Relaxed point defects in SiO2 (P3221)

Each is one defect in a periodic cell, named by the atoms that it adds and removes. Nearby atoms may have rearranged, and its site needn't be the most stable one. Unless it was free, the lattice is the bulk crystal's, which may come from another functional.

V in place of one Si atom (O48Si23V, charge -1, atomic moments summing to 1.9 μB), loosely relaxed in r2SCAN:
72
Lattice="-4.9231 -8.527 0 -9.8461 0 0 0 0 -10.8369" pbc="T T T"
Si -13.43 -6.238 -10.826
Si -6.118 -1.989 -10.799
O -11.942 -5.973 -10.267
O -9.526 -1.903 -10.288
O -7.017 -5.986 -10.189
O -4.647 -1.741 -10.179
O -9.472 -6.717 -9.682
O -2.181 -2.525 -9.716
O -4.564 -6.693 -9.624
O -7.104 -2.542 -9.648
Si -10.979 -6.596 -9.1
Si -6.027 -6.456 -8.987
Si -8.608 -2.405 -9.041
Si -3.618 -2.243 -9.04
O -11.487 -8.029 -8.667
O -9.131 -3.858 -8.522
O -6.549 -7.85 -8.367
O -4.138 -3.603 -8.355
O -3.484 -1.113 -7.901
O -10.971 -5.55 -7.845
O -6.013 -5.319 -7.834
O -8.749 -1.411 -7.819
Si -10.026 -4.374 -7.275
Si -7.466 -8.526 -7.225
Si -5.105 -4.151 -7.174
V -7.661 -0.003 -7.223
O -8.408 -7.411 -6.551
O -13.666 -7.113 -6.638
O -10.933 -3.203 -6.619
O -6.047 -2.971 -6.606
O -9.064 -4.923 -6.091
O -1.628 -0.676 -6.08
O -4.214 -4.672 -5.926
O -6.567 -0.496 -5.774
Si -10.948 -2.069 -5.463
Si -8.543 -6.284 -5.409
Si -3.686 -6.125 -5.412
Si -6.056 -1.93 -5.347
O -12.029 -5.988 -4.802
O -9.485 -1.833 -4.826
O -4.549 -1.812 -4.766
O -7.106 -6.004 -4.733
O -9.571 -6.787 -4.27
O -2.091 -2.542 -4.262
O -4.604 -6.631 -4.167
O -7.018 -2.556 -4.182
Si -11.042 -6.539 -3.651
Si -6.082 -6.469 -3.572
Si -8.506 -2.289 -3.623
Si -3.548 -2.293 -3.61
O -11.569 -7.894 -2.957
O -6.555 -7.882 -2.955
O -9.063 -3.661 -2.985
O -4.096 -3.645 -2.922
O -10.932 -5.433 -2.472
O -8.507 -1.143 -2.474
O -3.48 -1.145 -2.468
O -6.055 -5.355 -2.403
Si -10 -4.292 -1.834
Si -5.075 -4.234 -1.78
Si -7.582 0 -1.806
Si -2.563 0 -1.806
O -10.982 -3.17 -1.214
O -13.431 -7.382 -1.139
O -8.405 -7.381 -1.147
O -6.007 -3.09 -1.144
O -9.025 -4.882 -0.688
O -6.65 -0.633 -0.65
O -1.634 -0.644 -0.653
O -4.142 -4.865 -0.625
Si -8.474 -6.234 -0.003
Si -11.005 -2.058 -0.041

V in place of one Si atom (O48Si23V, charge -3, atomic moments summing to 1.9 μB), loosely relaxed in r2SCAN:
72
Lattice="-4.9231 -8.527 0 -9.8461 0 0 0 0 -10.8369" pbc="T T T"
Si -8.463 -6.255 -10.83
Si -6.18 -2.081 -10.748
O -9.582 -2.138 -10.377
O -11.916 -6.037 -10.249
O -7.036 -5.901 -10.153
O -4.701 -1.797 -10.166
O -2.259 -2.697 -9.84
O -9.463 -6.703 -9.662
O -4.56 -6.461 -9.628
O -7.135 -2.711 -9.623
Si -8.643 -2.415 -9.064
Si -3.628 -2.303 -9.07
Si -10.97 -6.651 -9.042
Si -6.018 -6.36 -8.972
O -11.392 -8.07 -8.532
O -6.464 -7.821 -8.45
O -9.132 -3.828 -8.419
O -4.177 -3.579 -8.273
O -8.77 -1.223 -8.065
O -3.369 -1.096 -8.043
O -10.979 -5.538 -7.839
O -6.032 -5.307 -7.761
Si -7.396 -8.505 -7.327
Si -10.036 -4.394 -7.215
Si -5.156 -4.111 -7.059
V -7.565 -0.136 -7.008
O -8.325 -7.367 -6.681
O -10.949 -3.218 -6.576
O -13.635 -7.214 -6.52
O -6.101 -3.012 -6.455
O -1.599 -0.664 -6.164
O -9.085 -4.974 -6.043
O -4.188 -4.711 -5.907
Si -11.017 -2.052 -5.459
Si -6.262 -1.488 -5.497
Si -8.471 -6.34 -5.437
Si -3.627 -6.141 -5.374
O -11.376 -8.249 -5.082
O -4.65 -1.597 -4.93
O -7.009 -6.043 -4.8
O -12.004 -5.893 -4.759
O -9.602 -1.809 -4.751
O -9.38 -6.943 -4.281
O -2.256 -2.46 -4.34
O -7.059 -2.241 -4.178
O -4.546 -6.633 -4.096
Si -11.014 -6.96 -3.934
Si -3.746 -2.168 -3.765
Si -6.048 -6.495 -3.581
Si -8.537 -2.219 -3.595
O -4.284 -3.532 -3.068
O -6.558 -7.899 -2.964
O -8.989 -3.654 -3.001
O -11.487 -7.945 -2.682
O -10.745 -5.655 -2.709
O -3.604 -1.081 -2.552
O -6.069 -5.38 -2.405
O -8.635 -1.103 -2.41
Si -9.979 -4.484 -2.006
Si -5.082 -4.221 -1.856
Si -2.575 -0.072 -1.849
Si -7.641 -0.036 -1.707
O -11.023 -3.417 -1.323
O -6.021 -3.15 -1.114
O -8.302 -7.484 -1.028
O -13.512 -7.421 -1.048
O -9.007 -4.975 -0.784
O -4.02 -4.84 -0.793
O -1.647 -0.879 -0.806
O -6.826 -0.742 -0.501
Si -11.044 -2.295 -0.169
Si -13.401 -6.187 -0.015

V in place of one Si atom (O48Si23V, charge -2, atomic moments summing to 2.7 μB), loosely relaxed in r2SCAN:
72
Lattice="-4.9231 -8.527 0 -9.8461 0 0 0 0 -10.8369" pbc="T T T"
Si -13.418 -6.241 -10.797
Si -8.469 -6.237 -10.817
Si -6.135 -1.98 -10.772
O -9.504 -2.007 -10.377
O -11.926 -5.999 -10.252
O -7.018 -5.956 -10.154
O -4.656 -1.731 -10.17
O -9.464 -6.751 -9.68
O -7.12 -2.59 -9.654
O -2.187 -2.536 -9.749
O -4.563 -6.627 -9.583
Si -10.99 -6.728 -9.094
Si -8.644 -2.477 -9.062
Si -3.61 -2.227 -9.048
Si -6.018 -6.383 -8.937
O -11.479 -8.18 -8.771
O -9.149 -3.973 -8.597
O -6.522 -7.787 -8.329
O -4.123 -3.567 -8.326
O -8.895 -1.516 -7.86
O -3.438 -1.079 -7.939
O -10.963 -5.669 -7.833
O -6.034 -5.221 -7.808
Si -10.027 -4.46 -7.324
V -7.777 -0.001 -7.205
Si -2.494 -0.002 -7.218
Si -5.118 -4.057 -7.136
O -13.827 -7.012 -6.618
O -10.935 -3.289 -6.65
O -6.04 -2.834 -6.622
O -8.363 -7.453 -6.496
O -9.039 -4.958 -6.131
O -1.593 -0.737 -6.105
O -4.243 -4.56 -5.865
O -6.522 -0.339 -5.64
Si -10.921 -2.141 -5.508
Si -8.537 -6.297 -5.398
Si -3.726 -6.055 -5.411
Si -6.045 -1.798 -5.336
O -9.463 -1.896 -4.866
O -12.051 -5.947 -4.82
O -4.516 -1.806 -4.769
O -7.118 -5.986 -4.693
O -9.587 -6.783 -4.278
O -2.067 -2.584 -4.29
O -6.986 -2.534 -4.186
O -4.589 -6.525 -4.096
Si -11.072 -6.539 -3.689
Si -8.481 -2.289 -3.644
Si -3.519 -2.309 -3.628
Si -6.079 -6.429 -3.539
O -9.034 -3.651 -2.974
O -11.603 -7.855 -2.934
O -6.522 -7.865 -2.947
O -4.082 -3.644 -2.914
O -10.923 -5.432 -2.509
O -3.424 -1.155 -2.483
O -8.531 -1.118 -2.517
O -6.087 -5.322 -2.359
Si -9.996 -4.304 -1.853
Si -12.532 -8.523 -1.803
Si -5.061 -4.222 -1.765
Si -2.529 -0.002 -1.806
O -11.018 -3.2 -1.257
O -13.466 -7.412 -1.088
O -8.361 -7.384 -1.133
O -5.972 -3.07 -1.129
O -9.037 -4.906 -0.701
O -6.67 -0.655 -0.674
O -1.601 -0.658 -0.66
O -4.12 -4.876 -0.629
Si -11.002 -2.096 -0.076

V in place of one Si atom (O48Si23V, atomic moments summing to 0.9 μB), loosely relaxed in r2SCAN:
72
Lattice="-4.9231 -8.527 0 -9.8461 0 0 0 0 -10.8369" pbc="T T T"
Si -6.097 -1.99 -10.82
O -11.964 -5.997 -10.244
O -7.033 -6.004 -10.203
O -9.543 -1.817 -10.223
O -4.635 -1.743 -10.185
O -9.487 -6.726 -9.673
O -2.17 -2.516 -9.693
O -4.578 -6.734 -9.644
O -7.091 -2.501 -9.645
Si -10.969 -6.523 -9.082
Si -6.046 -6.498 -9.015
Si -8.584 -2.369 -9.047
Si -3.618 -2.251 -9.036
O -11.493 -7.953 -8.545
O -9.101 -3.785 -8.469
O -6.569 -7.886 -8.381
O -4.144 -3.626 -8.38
O -3.518 -1.132 -7.877
O -10.964 -5.475 -7.847
O -6.005 -5.376 -7.848
O -8.648 -1.351 -7.778
Si -7.5 -8.526 -7.224
Si -10.016 -4.319 -7.241
Si -5.094 -4.207 -7.21
V -7.622 -0.001 -7.225
O -13.573 -7.176 -6.674
O -8.441 -7.391 -6.574
O -10.927 -3.147 -6.606
O -6.042 -3.049 -6.604
O -9.069 -4.899 -6.067
O -1.648 -0.639 -6.066
O -4.182 -4.744 -5.981
O -6.576 -0.575 -5.899
Si -8.541 -6.275 -5.413
Si -3.662 -6.16 -5.404
Si -10.969 -2.029 -5.436
Si -6.047 -2.005 -5.366
O -12.016 -6.029 -4.806
O -7.094 -6.011 -4.755
O -9.5 -1.795 -4.807
O -4.564 -1.803 -4.776
O -9.558 -6.784 -4.264
O -4.62 -6.711 -4.228
O -7.041 -2.534 -4.205
O -2.109 -2.525 -4.249
Si -11.02 -6.537 -3.63
Si -6.086 -6.503 -3.592
Si -8.522 -2.281 -3.612
Si -3.568 -2.286 -3.601
O -11.551 -7.907 -2.97
O -6.581 -7.903 -2.969
O -9.061 -3.662 -2.984
O -4.119 -3.652 -2.947
O -10.942 -5.416 -2.466
O -3.516 -1.151 -2.45
O -8.49 -1.15 -2.455
O -6.025 -5.389 -2.424
Si -10.002 -4.276 -1.824
Si -5.076 -4.249 -1.789
Si -7.563 0.001 -1.806
Si -2.591 0.001 -1.806
O -13.414 -7.375 -1.16
O -8.441 -7.374 -1.165
O -10.949 -3.134 -1.191
O -6.016 -3.107 -1.149
O -9.049 -4.875 -0.663
O -4.142 -4.865 -0.625
O -6.632 -0.619 -0.639
O -1.661 -0.622 -0.64
Si -13.446 -6.247 0
Si -8.493 -6.242 -0.012
Si -11.01 -2.023 -0.021

V in place of one Si atom (O108Si53V, charge +1), relaxed in r2SCAN:
162
Lattice="7.3846 -4.2635 -10.8369 0 8.527 -10.8369 7.3846 4.2635 10.8369" pbc="T T T"
O 8.677 5.495 -17.39
O 5.729 3.643 -16.903
Si 6.241 2.254 -16.264
O 7.717 2.494 -15.64
O 7.689 6.071 -15.042
Si 8.681 1.991 -14.438
Si 6.205 6.282 -14.418
Si 11.164 6.262 -14.44
O 8.145 0.613 -13.81
O 5.704 4.884 -13.8
O 10.616 4.878 -13.824
O 8.748 3.122 -13.291
O 6.272 7.398 -13.256
O 11.213 7.382 -13.282
Si 7.205 -0.001 -12.643
Si 4.766 4.256 -12.64
Si 9.686 4.266 -12.645
O 6.28 1.153 -12.006
O 3.829 5.409 -12.005
O 8.759 5.42 -12.009
O 8.142 -0.615 -11.475
O 10.625 3.649 -11.485
O 5.699 3.653 -11.468
O 3.228 7.911 -11.461
O 8.169 7.92 -11.474
O 13.086 7.905 -11.485
Si 13.588 6.508 -10.867
Si 8.679 -1.993 -10.848
Si 6.227 2.267 -10.835
Si 3.778 6.527 -10.847
Si 8.696 6.535 -10.838
O 7.693 2.501 -10.205
O 5.225 6.772 -10.19
O 10.158 6.766 -10.2
O 5.233 1.764 -9.663
O 10.155 1.758 -9.68
O 2.776 6.017 -9.666
O 7.693 6.03 -9.673
O 12.617 6.016 -9.678
O 7.718 -2.498 -9.646
Si 1.281 6.146 -9.114
Si 6.241 -2.256 -9.022
Si 3.768 1.994 -9.03
Si 8.696 2.006 -9.04
Si 6.236 6.265 -9.03
Si 11.156 6.261 -9.033
O 3.272 9.166 -8.453
O 8.168 0.623 -8.393
O 5.701 4.883 -8.393
O 10.633 4.877 -8.396
O 8.172 9.142 -8.394
O 13.116 9.146 -8.381
O 3.831 3.119 -7.865
O 8.759 3.119 -7.87
O 1.292 7.295 -7.896
O 6.294 7.385 -7.865
O 11.236 7.379 -7.868
O 6.312 -1.145 -7.848
Si 7.216 0.036 -7.23
Si 4.775 4.256 -7.232
Si 9.696 4.264 -7.23
V 2.264 8.527 -7.225
Si 7.242 8.526 -7.225
Si 12.165 8.526 -7.224
O 11.216 1.144 -6.585
O 6.279 1.178 -6.597
O 3.826 5.41 -6.589
O 8.764 5.416 -6.594
O 13.697 5.409 -6.604
O 6.294 9.669 -6.586
O 11.236 9.674 -6.582
O 3.248 -0.615 -6.052
O 0.781 3.639 -6.056
O 10.629 3.65 -6.061
O 8.169 7.91 -6.054
O 8.157 -0.542 -6.032
O 5.694 3.664 -6.045
O 3.27 7.885 -5.996
Si 3.772 -1.998 -5.416
Si 1.312 2.256 -5.41
Si 6.226 2.278 -5.41
Si 11.152 2.268 -5.42
Si 3.809 6.442 -5.36
Si 8.713 6.527 -5.423
Si 8.666 -1.884 -5.335
O 5.233 -1.755 -4.771
O 10.161 -1.755 -4.784
O 2.771 2.503 -4.769
O 7.69 2.505 -4.777
O 12.618 2.497 -4.787
O 5.262 6.726 -4.769
O 10.178 6.76 -4.792
O 10.153 1.758 -4.256
O 12.636 6.022 -4.252
O 5.226 10.28 -4.26
O 5.232 1.764 -4.246
O 2.772 6.002 -4.223
O 7.729 6.011 -4.245
O 10.159 10.285 -4.249
Si 3.771 1.996 -3.604
Si 8.694 2.001 -3.612
Si 13.612 1.995 -3.615
Si 6.276 6.232 -3.597
Si 11.167 6.254 -3.617
Si 8.696 10.518 -3.612
O 3.242 0.613 -2.963
O 8.168 0.608 -2.983
O 13.086 0.609 -2.981
O 5.722 4.854 -2.977
O 10.639 4.872 -2.977
O 8.17 9.133 -2.973
O 3.839 3.112 -2.434
O 8.766 3.113 -2.441
O 13.664 3.11 -2.445
O 6.314 7.355 -2.441
O 11.225 7.372 -2.449
O 8.757 11.635 -2.443
Si 2.301 -0.003 -1.805
Si 7.236 0.009 -1.803
Si 12.151 0.007 -1.809
Si 4.776 4.263 -1.806
Si 9.704 4.263 -1.806
Si 7.235 8.517 -1.809
O 1.363 1.142 -1.161
O 6.314 1.173 -1.173
O 11.226 1.156 -1.166
O 3.839 5.415 -1.179
O 8.767 5.414 -1.171
O 6.273 9.657 -1.193
O 5.719 3.671 -0.633
O 10.637 3.653 -0.634
O 8.164 7.918 -0.627
Si 6.275 2.294 -0.015
Si 11.167 2.271 0.004
Si 3.771 6.53 -0.009
Si 8.693 6.525 0
O 2.771 2.523 0.611
O 7.729 2.512 0.632
O 12.637 2.501 0.639
O 5.232 6.761 0.632
O 10.152 6.767 0.644
O 7.688 10.982 0.594
O 5.262 1.798 1.156
O 10.179 1.763 1.179
O 7.69 6.02 1.165
Si 3.808 2.083 1.748
Si 8.714 1.997 1.81
Si 6.226 6.248 1.798
O 5.696 4.861 2.433
O 10.633 4.875 2.449
O 8.16 9.068 2.421
O 3.825 3.116 2.976
O 8.765 3.111 2.98
O 6.277 7.35 2.984
Si 4.775 4.27 3.62
Si 9.697 4.262 3.617
Si 7.216 8.49 3.618
O 8.76 5.408 4.256
O 5.699 3.643 4.782
Si 6.236 2.262 5.417
O 7.694 2.495 6.059
O 7.693 6.023 6.592
